Relaxed structures: Fm-3m Ni(100) on I41md NbAs(001)

2 cells of Ni(100) on 1 of NbAs(001), with [010] along [010]; the film is strained by −0.4% and −0.4% in the plane and +0.5% along its normal. The learned potential PET-MAD placed the film on the substrate, for up to three pairs of terminations. DFT then relaxed up to 6 Å on each side of the interface, with the rest of the substrate held and the rest of the film rigid, and the same atoms of each slab alone.

The interface (As4Nb4Ni14), relaxed in r2SCAN+rVV10:
22
Lattice="3.4535 0 0 0 3.4535 0 0 0 35.84" pbc="T T F"
As 1.724 1.72 6.885
Nb 0 3.447 7.809
As 0.001 1.72 9.808
Nb 1.728 3.448 10.781
As 0.001 3.451 12.717
Nb 1.728 1.724 13.661
As 1.726 3.452 15.627
Nb 3.453 1.725 16.606
Ni 3.451 0 18.588
Ni 1.724 1.727 18.554
Ni 1.724 0.001 20.28
Ni 3.451 1.727 20.311
Ni 3.451 0.001 22.022
Ni 1.724 1.727 22.023
Ni 1.724 0.001 23.763
Ni 3.451 1.727 23.763
Ni 3.451 0.001 25.506
Ni 1.724 1.727 25.506
Ni 1.724 0.001 27.249
Ni 3.451 1.727 27.249
Ni 3.451 0.001 28.992
Ni 1.724 1.727 28.992

The strained slab of Fm-3m Ni(100) alone (Ni14), relaxed in r2SCAN+rVV10:
14
Lattice="3.4535 0 0 0 3.4535 0 0 0 24" pbc="T T F"
Ni 3.449 0 6.808
Ni 1.723 1.727 6.808
Ni 1.723 0 8.491
Ni 3.449 1.727 8.491
Ni 3.449 0 10.251
Ni 1.723 1.727 10.251
Ni 1.723 0 12
Ni 3.449 1.727 12
Ni 3.449 0 13.743
Ni 1.723 1.727 13.743
Ni 1.723 0 15.486
Ni 3.449 1.727 15.486
Ni 3.449 0 17.229
Ni 1.723 1.727 17.229
